Relaxed point defects in CoGa2 (P4/mmm)

Each is one defect in a periodic cell, named by the atoms that it adds and removes. Nearby atoms may have rearranged, and its site needn't be the most stable one. Unless it was free, the lattice is the bulk crystal's, which may come from another functional.

Cu in place of one Ga atom (Co16CuGa31, net moment 0.6 μB), relaxed in r2SCAN:
48
Lattice="0 8.1705 -5.2513 8.1705 0 -5.2513 0 -8.1705 -5.2513" pbc="T T T"
Ga 6.136 -4.056 -11.811
Ga 4.091 -2.04 -11.814
Ga 6.136 -0.023 -11.816
Ga 4.09 2.046 -11.814
Co 4.095 -4.085 -10.496
Co 4.086 0.005 -10.497
Co 4.086 4.086 -10.496
Ga 6.181 -8.028 -9.188
Ga 6.181 -4.222 -9.188
Ga 4.09 -2.039 -9.188
Ga 6.137 0.035 -9.188
Ga 2 0.143 -9.188
Cu 0.005 2.046 -9.188
Ga 4.11 2.046 -9.188
Ga 2 3.948 -9.188
Ga 6.137 4.056 -9.188
Ga 4.091 6.131 -9.188
Co 4.095 -8.165 -7.88
Co 4.095 -4.084 -7.88
Co 0.005 -0.062 -7.86
Co 4.086 0.005 -7.88
Co 4.086 4.087 -7.879
Ga 0.006 2.045 -6.67
Ga 2.046 -4.056 -6.56
Ga 6.136 -4.056 -6.564
Ga 0.004 -2.04 -6.562
Ga 4.091 -2.04 -6.562
Ga 2.045 -0.024 -6.565
Ga 6.136 -0.023 -6.56
Ga 4.09 2.046 -6.562
Ga 2.045 4.115 -6.565
Ga 0.004 6.131 -6.562
Ga 2.045 8.147 -6.56
Ga 0.006 -6.125 -6.454
Co 0.005 -4.017 -5.265
Co 0.005 8.109 -5.265
Co 0.005 0.028 -5.247
Co 4.095 0.005 -5.245
Co 0.006 4.063 -5.247
Ga 0.005 -2.018 -3.937
Ga 2.044 0.035 -3.937
Ga 0.004 2.045 -3.937
Ga 4.071 2.046 -3.937
Ga 2.044 4.056 -3.937
Ga 0.005 6.109 -3.937
Co 0.005 -4.018 -2.608
Co 0.005 0.028 -2.626
Co 0.006 4.062 -2.626
